Relaxed structures: Fd-3m TiW(111) [bcc (111)] on R-3m Sr3P2O8(0001)

4 cells of TiW(111) on 3 of Sr3P2O8(0001), with [1-10] along [10-10]; the film is strained by +3.6% and +3.6% in the plane and −3.7% along its normal. The learned potential PET-MAD placed the film on the substrate, for up to three pairs of terminations. DFT then relaxed up to 6 Å on each side of the interface, with the rest of the substrate held and the rest of the film rigid, and the same atoms of each slab alone.

The interface (72 O, 18 P, 27 Sr, 32 Ti and 32 W atoms), relaxed in r2SCAN+rVV10:
181
Lattice="0 9.2895 0 -8.0449 -4.6447 0 0 0 46.08" pbc="T T F"
Sr -5.362 -0.001 6.511
Sr -8.043 4.644 6.511
Sr -2.68 4.644 6.511
O -6.611 -2.363 6.883
O -2.692 0.104 6.874
O -6.789 2.265 6.885
O -3.929 2.281 6.883
O -1.425 2.265 6.885
O -5.374 4.748 6.874
O -0.011 4.748 6.874
O -4.107 6.91 6.885
O -1.247 6.926 6.883
P -2.682 1.547 7.417
P -5.364 6.192 7.417
P -0.001 6.192 7.417
Sr -8.043 -1.543 8.824
Sr -2.68 -1.542 8.824
O -5.365 -0.006 8.819
Sr -5.361 3.102 8.824
O -2.683 4.639 8.819
O -0.002 9.284 8.819
O -2.684 1.536 8.959
O -5.366 6.18 8.959
O -0.003 6.18 8.959
P -5.364 -0.001 10.352
P -0.001 -0.001 10.352
P -2.682 4.644 10.352
O -8.043 -3.187 10.858
O -6.628 -0.726 10.862
O -4.103 -0.731 10.863
O -1.265 -0.727 10.862
O -5.362 1.458 10.858
O -6.785 3.913 10.863
O -3.946 3.918 10.862
O -1.422 3.913 10.863
O -2.68 6.102 10.858
Sr -5.363 -3.096 11.385
Sr -2.682 1.548 11.385
Sr 0 6.193 11.385
Sr -2.682 -1.548 12.938
Sr -5.363 3.096 12.938
Sr 0 3.097 12.938
O -6.787 -3.918 13.477
O -5.363 -1.452 13.477
O -6.621 0.726 13.477
O -4.105 0.726 13.477
O -1.258 0.726 13.477
O -2.682 3.192 13.477
O -3.94 5.371 13.477
O -1.424 5.371 13.477
O 0 7.837 13.477
P -5.363 0 14.003
P 0 0 14.003
P -2.682 4.645 14.003
O -2.682 -1.548 15.371
O -5.363 3.096 15.371
O 0 3.097 15.371
Sr -5.363 -3.096 15.452
O -5.363 0 15.532
O 0 0 15.532
Sr -2.682 1.548 15.452
O -2.682 4.645 15.532
Sr 0 6.193 15.452
P -2.682 -1.548 16.9
P -5.363 3.096 16.9
P 0 3.097 16.9
O -6.787 -2.275 17.426
O -3.94 -2.274 17.426
O -2.682 -0.096 17.426
O -6.621 2.37 17.426
O -4.105 2.37 17.426
O -1.258 2.37 17.426
O -5.363 4.549 17.426
O 0 4.549 17.426
O -1.424 7.015 17.426
Sr -5.363 0 17.966
Sr 0 0 17.966
Sr -2.682 4.645 17.966
Sr -5.363 -3.096 19.519
Sr -2.682 1.548 19.519
Sr 0 6.193 19.519
O -8.012 -3.007 19.936
O -6.775 -0.799 19.988
O -3.924 -0.774 20.016
O -4.12 3.82 20.043
O -1.267 3.791 20.043
O -2.725 6.316 20.046
O -1.404 8.468 20.058
O -5.382 1.638 20.174
O -6.638 3.826 20.158
P -8.019 -1.562 20.492
P -2.683 -1.52 20.571
P -5.359 3.109 20.664
O -0.498 5.894 21.906
O -7.918 -1.672 22.011
O -2.405 1.53 22.026
Sr -2.786 4.701 21.995
O -5.156 -2.921 22.095
O -2.725 -1.464 22.102
Sr -5.26 -0.155 22.071
Sr -0.072 0.188 22.05
O -5.261 3.181 22.183
P -0.123 6.157 23.354
P -2.674 1.64 23.532
P -5.284 6.141 23.614
O -6.859 0.813 23.727
O -0.054 7.644 23.686
O -3.979 0.964 23.913
O -2.593 3.124 23.956
O -6.596 5.457 23.954
O -4.063 5.343 24.116
O -5.265 -1.733 24.335
Sr -7.917 -1.512 24.339
O -1.494 0.946 24.325
O -1.241 5.559 24.309
Sr -2.613 -1.413 24.571
Sr -5.729 2.969 24.722
Ti -2.828 4.377 25.696
Ti -5.397 -1.236 26.464
Ti -1.327 1.103 26.471
Ti -0.85 5.837 26.453
W -7.933 -1.188 27.466
W -3.824 1.134 27.479
W -7.946 3.501 27.537
W -3.847 5.9 27.563
W -6.514 1.083 28.135
W -6.636 -3.451 28.16
W -2.526 -1.125 28.192
W -2.473 3.428 28.184
Ti -5.204 3.508 28.692
Ti -5.187 -1.213 29.048
Ti -1.205 5.803 29.044
Ti -1.204 1.091 29.083
Ti -3.904 1.172 29.933
Ti -7.855 3.46 29.939
Ti -3.868 5.774 29.945
Ti -7.868 -1.17 30.003
W -6.551 -3.491 30.801
W -2.526 -1.15 30.845
W -6.536 1.166 30.802
W -2.529 3.487 30.809
W -5.205 -1.161 31.703
W -1.183 1.162 31.703
W -5.205 3.484 31.703
W -1.183 5.806 31.703
Ti -7.886 -1.161 32.579
Ti -3.864 1.161 32.579
Ti -7.886 3.483 32.579
Ti -3.864 5.806 32.579
Ti -6.546 -3.483 33.47
Ti -2.523 -1.161 33.47
Ti -6.546 1.162 33.47
Ti -2.523 3.484 33.47
W -5.205 -1.161 34.348
W -1.182 1.161 34.348
W -5.205 3.483 34.348
W -1.182 5.806 34.348
W -7.887 -1.161 35.232
W -3.865 1.162 35.232
W -7.887 3.484 35.232
W -3.865 5.806 35.232
Ti -6.545 -3.484 36.086
Ti -2.523 -1.162 36.086
Ti -6.545 1.161 36.086
Ti -2.523 3.483 36.086
Ti -5.205 -1.159 37.004
Ti -1.182 1.163 37.004
Ti -5.205 3.486 37.004
Ti -1.182 5.808 37.004
W -7.883 -1.163 37.926
W -3.861 1.159 37.926
W -7.883 3.482 37.926
W -3.861 5.804 37.926
W -6.542 -3.491 38.587
W -2.519 -1.168 38.587
W -6.542 1.154 38.587
W -2.519 3.476 38.587
Ti -5.201 -1.16 39.536
Ti -1.179 1.163 39.536
Ti -5.201 3.485 39.536
Ti -1.179 5.807 39.536

The strained slab of Fd-3m TiW(111) [bcc (111)] alone (32 Ti and 32 W atoms), relaxed in r2SCAN+rVV10:
64
Lattice="0 9.2895 0 -8.0449 -4.6447 0 0 0 26.88" pbc="T T F"
Ti -5.22 -1.141 6.961
Ti -1.198 1.181 6.961
Ti -5.22 3.504 6.961
Ti -1.198 5.826 6.961
W -7.888 -1.118 7.915
W -3.865 1.204 7.915
W -7.888 3.526 7.915
W -3.865 5.849 7.915
W -6.547 -3.441 8.557
W -2.525 -1.119 8.557
W -6.547 1.204 8.557
W -2.525 3.526 8.557
Ti -5.213 -1.13 9.441
Ti -1.19 1.193 9.441
Ti -5.213 3.515 9.441
Ti -1.19 5.838 9.441
Ti -7.883 -1.11 10.372
Ti -3.86 1.212 10.372
Ti -7.883 3.535 10.372
Ti -3.86 5.857 10.372
W -6.541 -3.43 11.227
W -2.518 -1.107 11.227
W -6.541 1.215 11.227
W -2.518 3.537 11.227
W -5.201 -1.109 12.119
W -1.178 1.214 12.119
W -5.201 3.536 12.119
W -1.178 5.858 12.119
Ti -7.882 -1.109 12.994
Ti -3.859 1.213 12.994
Ti -7.882 3.535 12.994
Ti -3.859 5.858 12.994
Ti -6.541 -3.431 13.885
Ti -2.518 -1.109 13.885
Ti -6.541 1.214 13.885
Ti -2.518 3.536 13.885
W -5.2 -1.109 14.764
W -1.178 1.213 14.764
W -5.2 3.535 14.764
W -1.178 5.858 14.764
W -7.883 -1.109 15.648
W -3.86 1.213 15.648
W -7.883 3.536 15.648
W -3.86 5.858 15.648
Ti -6.541 -3.432 16.501
Ti -2.518 -1.11 16.501
Ti -6.541 1.213 16.501
Ti -2.518 3.535 16.501
Ti -5.2 -1.107 17.42
Ti -1.178 1.215 17.42
Ti -5.2 3.538 17.42
Ti -1.178 5.86 17.42
W -7.879 -1.111 18.342
W -3.857 1.211 18.342
W -7.879 3.533 18.342
W -3.857 5.856 18.342
W -6.537 -3.439 19.003
W -2.515 -1.117 19.003
W -6.537 1.206 19.003
W -2.515 3.528 19.003
Ti -5.197 -1.108 19.952
Ti -1.174 1.215 19.952
Ti -5.197 3.537 19.952
Ti -1.174 5.859 19.952

The interface (72 O, 18 P, 27 Sr, 32 Ti and 32 W atoms), relaxed in r2SCAN+rVV10:
181
Lattice="0 9.2895 0 -8.0449 -4.6447 0 0 0 46.08" pbc="T T F"
Sr -5.362 -0.001 6.52
Sr -8.043 4.644 6.52
Sr -2.68 4.644 6.52
O -6.611 -2.363 6.891
O -2.692 0.104 6.883
O -6.789 2.265 6.894
O -3.929 2.281 6.891
O -1.425 2.265 6.894
O -5.374 4.748 6.883
O -0.011 4.748 6.883
O -4.107 6.91 6.894
O -1.247 6.926 6.891
P -2.682 1.547 7.426
P -5.364 6.192 7.426
P -0.001 6.192 7.426
Sr -8.043 -1.543 8.833
Sr -2.68 -1.542 8.833
O -5.365 -0.006 8.827
Sr -5.361 3.102 8.833
O -2.683 4.639 8.827
O -0.002 9.284 8.827
O -2.684 1.536 8.968
O -5.366 6.18 8.968
O -0.003 6.18 8.968
P -5.364 -0.001 10.361
P -0.001 -0.001 10.361
P -2.682 4.644 10.361
O -8.043 -3.187 10.867
O -6.628 -0.726 10.871
O -4.103 -0.731 10.871
O -1.265 -0.727 10.871
O -5.362 1.458 10.867
O -6.785 3.913 10.871
O -3.946 3.918 10.871
O -1.422 3.913 10.871
O -2.68 6.102 10.867
Sr -5.363 -3.096 11.394
Sr -2.682 1.548 11.394
Sr 0 6.193 11.394
Sr -2.682 -1.548 12.947
Sr -5.363 3.096 12.947
Sr 0 3.097 12.947
O -6.787 -3.918 13.486
O -5.363 -1.452 13.486
O -6.621 0.726 13.486
O -4.105 0.726 13.486
O -1.258 0.726 13.486
O -2.682 3.192 13.486
O -3.94 5.371 13.486
O -1.424 5.371 13.486
O 0 7.837 13.486
P -5.363 0 14.012
P 0 0 14.012
P -2.682 4.645 14.012
O -2.682 -1.548 15.38
O -5.363 3.096 15.38
O 0 3.097 15.38
Sr -5.363 -3.096 15.461
O -5.363 0 15.541
O 0 0 15.541
Sr -2.682 1.548 15.461
O -2.682 4.645 15.541
Sr 0 6.193 15.461
P -2.682 -1.548 16.909
P -5.363 3.096 16.909
P 0 3.097 16.909
O -6.787 -2.275 17.435
O -3.94 -2.274 17.435
O -2.682 -0.096 17.435
O -6.621 2.37 17.435
O -4.105 2.37 17.435
O -1.258 2.37 17.435
O -5.363 4.549 17.435
O 0 4.549 17.435
O -1.424 7.015 17.435
Sr -5.363 0 17.975
Sr 0 0 17.975
Sr -2.682 4.645 17.975
Sr -5.363 -3.096 19.527
Sr -2.682 1.548 19.527
Sr 0 6.193 19.527
O -6.758 -0.861 20.035
O -3.951 -0.833 20.039
O -0.014 1.661 20.023
O -4.136 3.861 19.971
O -5.338 1.644 20.087
O -6.645 3.83 20.069
O -2.696 6.281 20.088
O -1.406 8.455 20.149
O -1.247 3.871 20.165
P -8.03 -1.54 20.602
P -2.695 -1.547 20.612
P -5.364 3.107 20.557
O -7.511 1.213 21.932
O -2.609 1.618 21.871
Sr -7.884 -4.337 22.122
O -7.907 -1.649 22.13
O -2.814 -1.558 22.131
Sr -5.379 -0.279 22.109
O -5.278 3.24 22.079
Sr -3.034 4.663 22.093
O -5.368 -3.079 22.424
P -8.013 1.511 23.33
P -2.722 1.556 23.39
O -7.952 3.015 23.63
O -1.369 5.603 23.605
O -3.944 0.748 23.844
P -5.361 -3.081 23.969
O -1.442 0.932 23.985
O -2.86 2.985 23.966
O -7.078 0.817 24.398
Sr -5.404 2.726 24.449
O -6.791 -3.39 24.485
O -4.902 -1.704 24.499
O -4.388 5.115 24.474
Sr -2.236 7.906 24.503
Sr -0.488 3.321 24.585
Ti -7.268 -3.578 26.543
Ti -3.952 4.592 26.5
Ti -4.675 -1.217 26.56
Ti -7.511 1.173 26.581
Ti -2.63 1.415 27.437
Ti -2.454 6.294 27.625
Ti -6.495 3.559 27.675
Ti -6.851 -1.05 27.8
W -5.259 1.287 28.299
W -1.376 3.74 28.313
W -5.249 6.021 28.335
W -1.2 8.447 28.339
W -3.862 3.698 29.141
W -3.925 -0.887 29.168
W -0.001 1.329 29.155
W -7.986 1.385 29.175
Ti -2.634 1.394 30.069
Ti -6.604 3.719 30.14
Ti -2.644 6.036 30.121
Ti -6.609 -0.983 30.188
Ti -5.289 1.385 30.923
Ti -1.283 3.711 30.927
Ti -1.256 8.371 30.936
Ti -5.269 6.019 30.954
W -7.952 -3.238 31.846
W -3.929 -0.915 31.846
W -7.952 1.407 31.846
W -3.929 3.729 31.846
W -6.612 -0.915 32.728
W -2.589 1.408 32.728
W -6.612 3.73 32.728
W -2.589 6.052 32.728
Ti -5.27 1.407 33.604
Ti -1.248 3.729 33.604
Ti -5.27 6.052 33.604
Ti -1.248 8.374 33.604
Ti -7.952 -3.237 34.495
Ti -3.929 -0.915 34.495
Ti -7.952 1.408 34.495
Ti -3.929 3.73 34.495
W -6.612 -0.915 35.374
W -2.589 1.407 35.374
W -6.612 3.729 35.374
W -2.589 6.051 35.374
W -5.272 1.406 36.247
W -1.25 3.729 36.247
W -5.272 6.051 36.247
W -1.25 8.373 36.247
Ti -7.954 -3.238 37.122
Ti -3.931 -0.915 37.122
Ti -7.954 1.407 37.122
Ti -3.931 3.729 37.122
Ti -6.609 -0.917 38.141
Ti -2.587 1.405 38.141
Ti -6.609 3.728 38.141
Ti -2.587 6.05 38.141
W -5.269 1.4 38.811
W -1.247 3.723 38.811
W -5.269 6.045 38.811
W -1.247 8.368 38.811
W -7.958 -3.24 39.531
W -3.936 -0.918 39.531
W -7.958 1.405 39.531
W -3.936 3.727 39.531

The strained slab of Fd-3m TiW(111) [bcc (111)] alone (32 Ti and 32 W atoms), relaxed in r2SCAN+rVV10:
64
Lattice="0 9.2895 0 -8.0449 -4.6447 0 0 0 25.92" pbc="T T F"
Ti -7.956 -3.244 6.545
Ti -3.933 -0.922 6.545
Ti -7.956 1.401 6.545
Ti -3.933 3.723 6.545
Ti -6.617 -0.926 7.48
Ti -2.594 1.397 7.479
Ti -6.617 3.719 7.48
Ti -2.594 6.041 7.479
W -5.284 1.383 8.139
W -1.262 3.705 8.139
W -5.284 6.027 8.139
W -1.262 8.35 8.139
W -7.968 -3.266 9.027
W -3.946 -0.944 9.027
W -7.968 1.379 9.027
W -3.946 3.701 9.027
Ti -6.631 -0.948 9.989
Ti -2.608 1.374 9.989
Ti -6.631 3.696 9.989
Ti -2.608 6.019 9.989
Ti -5.279 1.392 10.782
Ti -1.257 3.715 10.782
Ti -5.279 6.037 10.782
Ti -1.257 8.359 10.782
W -7.954 -3.241 11.7
W -3.932 -0.919 11.7
W -7.954 1.403 11.7
W -3.932 3.726 11.7
W -6.614 -0.918 12.582
W -2.591 1.404 12.582
W -6.614 3.726 12.582
W -2.591 6.049 12.582
Ti -5.272 1.404 13.458
Ti -1.25 3.726 13.458
Ti -5.272 6.048 13.458
Ti -1.25 8.371 13.458
Ti -7.954 -3.241 14.349
Ti -3.932 -0.918 14.349
Ti -7.954 1.404 14.349
Ti -3.932 3.727 14.349
W -6.614 -0.919 15.228
W -2.592 1.403 15.228
W -6.614 3.726 15.228
W -2.592 6.048 15.228
W -5.274 1.403 16.101
W -1.252 3.725 16.101
W -5.274 6.048 16.101
W -1.252 8.37 16.101
Ti -7.956 -3.241 16.976
Ti -3.933 -0.919 16.976
Ti -7.956 1.404 16.976
Ti -3.933 3.726 16.976
Ti -6.611 -0.92 17.996
Ti -2.589 1.402 17.996
Ti -6.611 3.724 17.996
Ti -2.589 6.047 17.996
W -5.272 1.397 18.665
W -1.249 3.72 18.665
W -5.272 6.042 18.665
W -1.249 8.364 18.665
W -7.96 -3.243 19.385
W -3.938 -0.921 19.385
W -7.96 1.401 19.385
W -3.938 3.724 19.385

The interface (72 O, 18 P, 27 Sr, 32 Ti and 32 W atoms), relaxed in r2SCAN+rVV10:
181
Lattice="0 9.2895 0 -8.0449 -4.6447 0 0 0 48" pbc="T T F"
Sr -5.362 -0.001 7.359
Sr -8.043 4.644 7.359
Sr -2.68 4.644 7.359
O -6.611 -2.363 7.73
O -2.692 0.104 7.721
O -6.789 2.265 7.733
O -3.929 2.281 7.73
O -1.425 2.265 7.733
O -5.374 4.748 7.721
O -0.011 4.748 7.721
O -4.107 6.91 7.733
O -1.247 6.926 7.73
P -2.682 1.547 8.265
P -5.364 6.192 8.265
P -0.001 6.192 8.265
Sr -8.043 -1.543 9.671
Sr -2.68 -1.542 9.671
O -5.365 -0.006 9.666
Sr -5.361 3.102 9.671
O -2.683 4.639 9.666
O -0.002 9.284 9.666
O -2.684 1.536 9.807
O -5.366 6.18 9.807
O -0.003 6.18 9.807
P -5.364 -0.001 11.199
P -0.001 -0.001 11.199
P -2.682 4.644 11.199
O -8.043 -3.187 11.706
O -6.628 -0.726 11.71
O -4.103 -0.731 11.71
O -1.265 -0.727 11.71
O -5.362 1.458 11.706
O -6.785 3.913 11.71
O -3.946 3.918 11.71
O -1.422 3.913 11.71
O -2.68 6.102 11.706
Sr -5.363 -3.096 12.233
Sr -2.682 1.548 12.233
Sr 0 6.193 12.233
Sr -2.682 -1.548 13.785
Sr -5.363 3.096 13.785
Sr 0 3.097 13.785
O -6.787 -3.918 14.325
O -5.363 -1.452 14.325
O -6.621 0.726 14.325
O -4.105 0.726 14.325
O -1.258 0.726 14.325
O -2.682 3.192 14.325
O -3.94 5.371 14.325
O -1.424 5.371 14.325
O 0 7.837 14.325
P -5.363 0 14.851
P 0 0 14.851
P -2.682 4.645 14.851
O -2.682 -1.548 16.219
O -5.363 3.096 16.219
O 0 3.097 16.219
Sr -5.363 -3.096 16.299
Sr -2.682 1.548 16.299
Sr 0 6.193 16.299
O -5.363 0 16.38
O 0 0 16.38
O -2.682 4.645 16.38
P -2.682 -1.548 17.748
P -5.363 3.096 17.748
P 0 3.097 17.748
O -6.787 -2.275 18.274
O -3.94 -2.274 18.274
O -2.682 -0.096 18.274
O -6.621 2.37 18.274
O -4.105 2.37 18.274
O -1.258 2.37 18.274
O -5.363 4.549 18.274
O 0 4.549 18.274
O -1.424 7.015 18.274
Sr -5.363 0 18.814
Sr 0 0 18.814
Sr -2.682 4.645 18.814
Sr -5.363 -3.096 20.366
Sr -2.682 1.548 20.366
Sr 0 6.193 20.366
O -1.439 -0.789 20.822
O -1.267 3.831 20.815
O -6.778 -0.819 20.918
O -3.964 -0.848 20.859
O -5.41 1.646 20.871
O 0 1.633 20.877
O -4.085 3.782 20.88
O -6.602 3.867 20.912
O -2.643 6.286 20.881
P -2.677 -1.539 21.371
P -5.362 3.095 21.422
P -0.021 3.1 21.365
O -2.644 -1.478 22.892
Sr -5.255 0.126 22.913
O -3.019 1.388 22.928
O -8.027 1.995 22.908
O -5.338 3.057 22.95
O -0.123 3.112 22.879
Sr -2.728 4.594 22.892
O -4.894 5.923 22.905
Sr -0.071 9.19 22.899
P -2.703 1.551 24.433
P -5.322 6.161 24.36
P -0.01 6.225 24.392
O -6.645 -3.821 24.66
O -5.368 -1.633 24.655
O -6.798 0.792 24.74
O -1.293 5.472 24.706
O -1.414 0.818 24.771
O -2.676 3.026 24.808
Sr -7.978 -1.555 25.177
Sr -2.697 7.727 25.239
O -3.864 0.879 25.306
O -0.008 7.529 25.319
Sr -5.388 3.108 25.398
O -4.242 5.53 25.355
W -4.021 0.738 27.548
W -4.121 5.526 27.563
W -0.094 7.694 27.553
W -0.118 3.09 28.081
W -2.772 -1.562 28.403
W -6.732 0.854 28.377
W -2.886 3.076 28.381
W -6.759 5.31 28.379
Ti -5.448 -1.564 29.035
Ti -1.442 0.732 29.038
Ti -1.452 5.419 29.039
Ti -5.45 3.083 29.07
Ti -4.106 0.762 30.123
Ti -4.12 5.426 30.141
Ti -0.079 7.713 30.129
Ti -0.094 3.091 30.313
W -2.763 -1.55 30.984
W -6.757 0.811 30.97
W -2.817 3.102 30.969
W -6.769 5.377 30.97
W -5.424 -1.538 31.814
W -1.428 0.754 31.82
W -5.441 3.104 31.827
W -1.435 5.439 31.814
Ti -4.092 0.795 32.725
Ti -0.069 3.117 32.725
Ti -4.092 5.439 32.725
Ti -0.069 7.762 32.725
Ti -6.773 -3.849 33.616
Ti -2.751 -1.527 33.616
Ti -6.773 0.795 33.616
Ti -2.751 3.118 33.616
W -5.433 -1.528 34.494
W -1.41 0.795 34.494
W -5.433 3.117 34.494
W -1.41 5.439 34.494
W -4.092 0.795 35.376
W -0.07 3.118 35.376
W -4.092 5.44 35.376
W -0.07 7.762 35.376
Ti -6.772 -3.849 36.258
Ti -2.749 -1.527 36.258
Ti -6.772 0.796 36.258
Ti -2.749 3.118 36.258
Ti -5.429 -1.526 37.114
Ti -1.406 0.796 37.114
Ti -5.429 3.118 37.114
Ti -1.406 5.441 37.114
W -4.086 0.798 38.046
W -0.064 3.12 38.046
W -4.086 5.442 38.046
W -0.064 7.765 38.046
W -6.76 -3.844 38.965
W -2.738 -1.522 38.965
W -6.76 0.8 38.965
W -2.738 3.123 38.965
Ti -5.415 -1.522 39.656
Ti -1.393 0.8 39.656
Ti -5.415 3.123 39.656
Ti -1.393 5.445 39.656
Ti -4.076 0.803 40.543
Ti -0.053 3.126 40.543
Ti -4.076 5.448 40.543
Ti -0.053 7.77 40.543

The strained slab of Fd-3m TiW(111) [bcc (111)] alone (32 Ti and 32 W atoms), relaxed in r2SCAN+rVV10:
64
Lattice="0 9.2895 0 -8.0449 -4.6447 0 0 0 25.92" pbc="T T F"
W -4.12 0.757 6.587
W -0.099 3.078 6.586
W -4.118 5.404 6.592
W -0.098 7.725 6.587
W -6.808 -3.9 7.28
W -2.787 -1.579 7.28
W -6.809 0.743 7.277
W -2.787 3.068 7.28
Ti -5.469 -1.576 7.927
Ti -1.446 0.743 7.927
Ti -5.47 3.063 7.928
Ti -1.443 5.389 7.927
Ti -4.122 0.753 8.965
Ti -0.1 3.075 8.965
Ti -4.122 5.399 8.964
Ti -0.1 7.721 8.965
W -6.797 -3.879 9.836
W -2.774 -1.557 9.836
W -6.797 0.766 9.834
W -2.774 3.088 9.836
W -5.452 -1.549 10.674
W -1.429 0.773 10.675
W -5.452 3.095 10.674
W -1.429 5.418 10.674
Ti -4.106 0.781 11.569
Ti -0.084 3.103 11.569
Ti -4.106 5.426 11.569
Ti -0.084 7.748 11.569
Ti -6.788 -3.863 12.46
Ti -2.766 -1.541 12.46
Ti -6.788 0.781 12.46
Ti -2.766 3.104 12.46
W -5.447 -1.542 13.338
W -1.425 0.781 13.338
W -5.447 3.103 13.338
W -1.425 5.425 13.338
W -4.107 0.781 14.22
W -0.085 3.104 14.22
W -4.107 5.426 14.22
W -0.085 7.748 14.22
Ti -6.787 -3.863 15.102
Ti -2.764 -1.541 15.102
Ti -6.787 0.782 15.102
Ti -2.764 3.104 15.102
Ti -5.443 -1.54 15.957
Ti -1.421 0.782 15.957
Ti -5.443 3.104 15.957
Ti -1.421 5.427 15.957
W -4.101 0.784 16.89
W -0.079 3.106 16.89
W -4.101 5.429 16.89
W -0.079 7.751 16.89
W -6.775 -3.858 17.809
W -2.752 -1.536 17.809
W -6.775 0.787 17.809
W -2.752 3.109 17.809
Ti -5.43 -1.536 18.5
Ti -1.407 0.787 18.5
Ti -5.43 3.109 18.5
Ti -1.407 5.431 18.5
Ti -4.091 0.789 19.387
Ti -0.068 3.112 19.387
Ti -4.091 5.434 19.387
Ti -0.068 7.756 19.387
